Relaxed surfaces of Sb2N5F11 (C2/c)

Miller indices refer to the conventional cell with roughly a = 10.9 Å, b = 12.7 Å, c = 16.7 Å, beta = 104.7°. A slab's termination, or an adsorbate's site, needn't be the most stable one. Unless it was free, the lattice is the bulk crystal's, which may come from another functional.

A (20-1) slab (88 F, 40 N and 16 Sb atoms), relaxed in r2SCAN+rVV10 with the first 58 atoms held:
144
Lattice="12.3829 0 0 -6.1914 15.9669 0 0 0 26.6533" pbc="T T F"
F -2.146 6.309 11.152
Sb 3.269 1.546 11.317
N 0.618 4.991 11.382
Sb 5.807 6.18 11.378
N -2.388 13.073 11.502
F 3.966 13.065 11.695
F 5.551 7.958 11.906
F -0.194 8.362 11.859
F 9.053 4.128 12.019
N 1.323 5.861 12.011
F 7.736 6.492 11.963
F 1.544 0.862 12.139
N 7.514 1.493 12.091
F 2.861 3.226 12.083
F -0.194 14.958 12.243
F 5.551 15.362 12.196
F 3.966 10.256 12.407
N -2.388 10.248 12.6
Sb -0.385 1.174 12.724
N 6.809 2.363 12.72
Sb 9.461 5.807 12.785
F 4.045 1.045 12.949
N 1.833 5.415 13.099
F 5.484 5.581 13.125
F 10.217 1.449 13.212
F 0.22 2.904 13.17
F 2.747 7.993 13.216
F 1.283 10.343 13.191
N 6.228 12.654 13.212
N 6.155 2.893 13.441
F -2.747 7.554 13.437
F 2.166 14.098 13.441
F -1.283 5.204 13.462
F 6.899 9.966 13.529
F -0.22 12.643 13.483
N -1.833 10.132 13.554
F -4.045 14.502 13.704
Sb 2.922 9.74 13.868
N 5.574 13.184 13.934
Sb 0.385 14.373 13.929
N 2.388 5.299 14.053
F 8.416 5.291 14.246
F 0.194 0.589 14.41
F 6.832 0.185 14.457
F -1.544 14.685 14.514
N -1.323 9.686 14.642
F 3.33 11.419 14.634
F -2.861 12.321 14.57
N 4.869 14.054 14.563
F 6.832 7.589 14.747
F 4.647 9.055 14.69
F 0.194 7.185 14.794
F 8.416 2.482 14.959
N 2.388 2.474 15.152
Sb 6.576 9.367 15.276
N -0.618 10.556 15.271
Sb -3.269 14.001 15.336
F 2.146 9.238 15.501
F 6.238 14.49 7.199
F -2.445 9.646 7.268
N 4.309 9.954 7.34
N -0.708 12.1 7.719
F 7.311 9.64 8.159
F 8.887 7.389 8.255
F 0.599 9.602 8.42
N 4.631 9.821 8.394
F 6.14 12.179 8.462
F -3.882 13.619 8.524
N -0.984 12.659 8.639
F 2.104 14.003 8.592
Sb -3.375 9.158 8.812
Sb 6.686 13.93 8.916
F 3.413 11.875 9.433
F 4.686 14.221 9.377
F -3.01 10.902 9.468
N -1.13 13.553 9.548
F -5.469 15.688 9.484
F 0.667 7.22 9.639
F -1.58 8.607 9.6
N 4.823 9.412 9.593
F 6.31 6.779 9.68
F 2.302 2.074 9.818
N 8.463 2.075 9.992
Sb 0.333 8.989 10.17
Sb 2.952 13.537 10.199
N 5.624 10.172 10.251
F 8.321 8.757 10.51
N -1.83 13.155 10.548
N -0.011 4.475 10.626
F 2.104 9.328 10.647
F -0.337 10.701 10.612
F 4.942 2.086 10.652
F 6.91 13.315 10.676
F -2.731 15.764 10.664
F 2.736 15.299 10.811
F 6.399 4.447 10.935
F 4.021 5.887 10.891
F 1.349 12.892 10.919
F 11.681 1.786 10.985
N 7.966 1.94 10.975
N 6.284 10.653 10.999
F 11.034 2.655 15.735
N 6.099 4.894 15.654
F 5.984 11.1 15.718
N 4.416 13.607 15.679
F 0.702 13.761 15.668
F 9.647 0.248 15.843
F 8.362 9.66 15.762
F 5.473 2.232 15.977
F 0.337 4.846 16.041
F -2.104 6.219 16.006
N 0.011 11.072 16.027
F -4.942 13.461 16.001
F -3.46 15.75 15.99
N 1.83 2.392 16.105
F 4.062 6.79 16.143
N 6.759 5.375 16.402
Sb 9.431 2.01 16.454
Sb -0.333 6.558 16.483
N 3.92 13.472 16.662
F -2.302 13.473 16.835
F -0.667 8.326 17.015
F 6.073 8.768 16.973
N 1.13 1.994 17.105
N 7.56 6.135 17.06
F 1.58 6.94 17.054
F 8.97 3.672 17.22
F 3.01 4.645 17.185
F -0.722 15.826 17.169
F 7.697 1.326 17.277
Sb 5.697 1.617 17.738
Sb 3.375 6.389 17.841
N 0.984 2.888 18.015
F 10.279 1.544 18.061
F 3.882 1.928 18.129
F 6.243 3.368 18.191
F -0.599 5.945 18.234
N 7.752 5.726 18.259
F 3.496 8.158 18.398
F 5.072 5.907 18.495
N 0.708 3.447 18.934
N 8.074 5.593 19.313
F 2.445 5.901 19.385
F 6.145 1.057 19.454

A (110) slab (88 F, 40 N and 16 Sb atoms), relaxed in r2SCAN+rVV10:
144
Lattice="8.0343 0 0 -2.4286 16.1818 0 0 0 32.6671" pbc="T T F"
N 2.33 4.537 7.438
F 5.364 8.298 8.066
N 2.801 4.08 8.332
F 2.24 15.746 8.654
F 4.704 5.871 8.881
F -0.699 6.643 9.061
N 3.446 3.344 9.162
F 2.223 0.431 9.51
Sb 5.687 7.31 9.615
F 1.383 8.675 9.575
F 0.658 3.608 9.787
F 2.05 6.11 9.911
F 0.452 14.057 9.907
F 7.401 1.211 10.204
F 3.863 8.033 10.238
Sb 1.272 15.734 10.245
N 6.115 11.747 10.259
N 3.357 3.777 10.371
F 6.354 8.862 10.44
F 6.075 3.481 10.62
N -0.894 11.506 10.61
F 4.344 1.202 10.874
Sb 2.013 7.645 11.004
N 0.16 10.914 11.04
N 1.184 11.683 11.141
Sb -0.312 2.768 11.166
F 5.688 6.383 11.242
F 2.584 14.821 11.22
N 2.206 12.083 11.305
N 3.409 3.957 11.462
F 0.333 7.288 11.743
F 1.262 2.077 11.916
F 2.273 9.228 11.978
F 0.194 15.714 11.986
F -0.153 4.248 12.332
F 2.868 6.644 12.34
F -0.926 13.302 12.414
F 6.753 1.846 12.69
F 4.383 10.993 12.773
F -2.261 15.509 12.937
F 4.978 8.414 13.144
F -1.143 10.357 13.457
F 4.394 2.652 13.621
N 3.721 13.577 13.56
Sb -0.659 14.776 13.567
N 4.915 5.417 13.657
F 5.161 0.099 13.825
F 1.423 11.183 13.807
N 5.906 5.866 13.87
F 1.033 14.059 13.916
N 6.891 6.658 14.094
Sb 5.192 9.987 14.135
N -0.051 6.045 14.364
F 2.173 0.157 14.518
Sb 5.784 1.736 14.484
N 0.999 5.787 14.616
F 0.853 8.666 14.599
N 3.718 13.85 14.635
F 6.62 3.39 14.841
F 3.313 9.586 14.805
N 1.466 2.839 14.884
F -1.535 13.929 14.994
F 7.317 0.885 15.152
F 5.085 11.498 15.26
Sb 1.487 10.228 15.413
F 5.773 8.985 15.61
F 3.728 6.904 15.684
N 3.622 14.465 15.759
N 1.669 2.448 15.902
F 4.814 1.646 16.076
F -0.176 10.786 16.07
F 2.37 11.724 16.157
F 3.236 4.457 16.511
F 5.782 5.396 16.598
F 0.792 14.536 16.592
N 3.937 13.734 16.765
N 1.984 1.717 16.908
F 1.878 9.278 16.983
F -0.168 7.196 17.057
Sb 4.119 5.954 17.254
F 0.521 4.684 17.407
F -1.712 15.296 17.515
F 7.141 2.253 17.673
F -1.014 12.792 17.826
N 4.139 13.343 17.783
F 2.293 6.596 17.862
N 1.888 2.332 18.032
F 4.752 7.516 18.068
N 4.607 10.395 18.052
F 3.433 16.025 18.149
Sb -0.179 14.446 18.183
N 5.657 10.137 18.303
Sb 0.413 6.195 18.532
N -1.285 9.524 18.573
F 4.573 2.123 18.751
N -0.3 10.316 18.797
F 0.445 16.082 18.843
F 4.183 4.999 18.86
N 0.69 10.765 19.01
F 1.212 13.53 19.046
Sb 6.264 1.405 19.1
N 1.885 2.605 19.107
F 6.748 5.825 19.21
F 0.627 7.768 19.524
F 7.867 0.673 19.73
F 1.223 5.189 19.894
F -1.147 14.336 19.977
F 6.532 2.88 20.254
F 2.738 9.538 20.327
F 5.759 11.934 20.335
F 5.412 0.468 20.681
F 3.333 6.954 20.689
F 4.343 14.105 20.751
F 5.273 8.894 20.924
N 2.197 12.225 21.205
F 3.022 1.361 21.447
N 3.4 4.099 21.362
F -0.083 9.799 21.425
N 4.422 4.499 21.527
Sb 5.918 13.414 21.501
N 5.446 5.268 21.627
Sb 3.593 8.537 21.663
F 1.262 14.98 21.793
F -0.469 12.701 22.047
N 6.5 4.675 22.057
F -0.748 7.32 22.227
N 2.249 12.405 22.296
Sb 4.333 0.448 22.422
N -0.51 4.435 22.409
F 1.743 8.148 22.429
F -1.795 14.971 22.463
F 5.154 2.125 22.76
F 3.556 10.072 22.757
F 4.948 12.574 22.881
F 4.223 7.507 23.092
Sb -0.081 8.872 23.052
F 3.383 15.751 23.157
N 2.16 12.838 23.505
F 6.305 9.539 23.607
F 0.902 10.311 23.786
F 3.366 0.436 24.013
N 2.805 12.102 24.335
F 0.242 7.884 24.602
N 3.275 11.645 25.229

A (11-1) slab (88 F, 40 N and 16 Sb atoms), relaxed in r2SCAN+rVV10:
144
Lattice="8.0343 0 0 -3.9368 16.6666 0 0 0 31.8702" pbc="T T F"
N 2.588 10.859 7.532
F 4.204 8.197 7.827
N 3.129 11.49 8.268
F 0.719 0.373 8.413
F -1.211 7.921 8.618
F 1.408 8.686 8.688
N 3.882 12.375 8.82
F 4.93 6.03 9.22
F 6.159 0.633 9.298
F 0.828 12.72 9.33
Sb 5.143 7.887 9.412
F 5.046 9.751 9.745
F -1.672 13.87 9.687
F 3.549 15.041 9.838
Sb 7.83 0.215 10.019
N 3.855 12.344 10.105
F 3.307 7.799 10.319
F 0.511 15.23 10.449
F -0.048 2.056 10.466
N 4.947 3.384 10.533
F 0.851 6.819 10.547
Sb 1.461 8.591 10.548
F 2.303 10.294 10.523
Sb -0.152 13.519 10.728
N 5.882 3.924 10.789
N 6.806 4.812 10.894
F -0.213 9.366 10.859
F -2.627 16.53 11.055
F 5.763 7.626 11.163
F -1.012 11.919 11.246
N 4.003 12.527 11.187
N -0.205 4.424 11.565
F 6.83 0.013 11.804
F 1.219 13.133 11.952
F 4.413 1.141 12.15
N 0.785 4.374 12.062
F 3.742 5.669 12.186
F -1.169 14.327 12.31
F 1.848 8.5 12.379
N 4.62 9.905 12.671
F 6.589 2.386 12.952
N 5.665 9.832 13.038
F 4.405 14.576 13.22
Sb 5.77 0.734 13.372
N 1.478 1.84 13.413
F -0.177 6.728 13.37
N -0.317 10.305 13.427
N 0.655 10.837 13.42
F 1.235 15.632 13.546
N -1.275 9.466 13.596
F 5.808 4.858 13.719
F -2.329 12.35 13.746
Sb 4.139 5.646 14.02
F 4.758 7.411 13.953
F 3.241 3.99 14.139
Sb -2.048 14.178 14.143
F 2.312 6.506 14.267
F -1.645 15.997 14.319
F 7.273 0.316 14.419
N 1.657 1.949 14.502
N 2.35 13.131 14.577
F 4.763 1.378 14.809
F -0.366 13.682 14.791
F 0.507 4.671 14.873
Sb 0.461 6.541 15.123
F 2.78 10.375 15.099
F 0.713 8.392 15.236
N 2.297 13.862 15.409
N 1.949 1.755 15.737
F -2.957 14.048 15.776
F 4.246 5.626 15.885
F -1.225 6.573 15.927
F 5.323 10.094 15.943
F -0.149 11.041 15.985
F 7.054 2.618 16.094
N 2.148 14.912 16.134
N 1.8 2.805 16.461
F 3.385 8.274 16.635
Sb 3.637 10.126 16.747
F 1.317 6.292 16.772
F 3.591 11.995 16.998
F 4.464 2.984 17.079
F -0.665 15.289 17.061
N 1.747 3.536 17.293
N 2.44 14.718 17.369
F -3.175 16.35 17.451
F 5.743 0.67 17.552
F 1.786 10.16 17.604
Sb 6.145 2.488 17.728
F 0.856 12.677 17.731
Sb -0.041 11.021 17.85
F -0.661 9.255 17.917
F 6.426 4.317 18.124
F -1.71 11.808 18.152
F 2.863 1.035 18.324
N 5.373 7.2 18.274
N 4.415 6.362 18.443
N 3.443 5.829 18.451
F 4.274 9.938 18.501
N 2.619 14.826 18.458
Sb -1.672 15.933 18.498
F -0.307 2.091 18.65
N -1.567 6.835 18.832
F -2.492 14.28 18.918
N -0.523 6.761 19.199
F 2.249 8.167 19.492
F 5.266 2.34 19.561
F 0.356 10.997 19.684
F -0.315 15.526 19.721
N 3.313 12.293 19.808
F 2.878 3.533 19.918
F -2.732 16.654 20.066
N 4.302 12.243 20.306
F 5.11 4.748 20.624
N 0.094 4.14 20.683
F -1.666 9.041 20.708
F 6.725 0.137 20.816
F 4.311 7.301 21.012
N -2.709 11.855 20.976
Sb 4.249 3.148 21.142
N -1.785 12.743 21.081
F 1.795 6.373 21.347
Sb 2.637 8.076 21.322
F 3.246 9.848 21.323
N -0.85 13.283 21.337
F 3.586 1.436 21.421
F 4.145 14.611 21.405
F 0.791 8.868 21.551
N 0.242 4.323 21.766
Sb -3.732 16.452 21.851
F 0.548 1.626 22.032
F -0.949 6.916 22.126
F 5.769 2.797 22.183
F 3.27 3.947 22.54
Sb -1.045 8.78 22.458
F -2.062 16.034 22.572
F -0.832 10.637 22.65
N 0.216 4.292 23.05
F 2.689 7.981 23.182
F 5.308 8.745 23.252
F 3.378 16.294 23.458
N 0.969 5.176 23.602
F -0.107 8.47 24.043
N 1.51 5.807 24.339
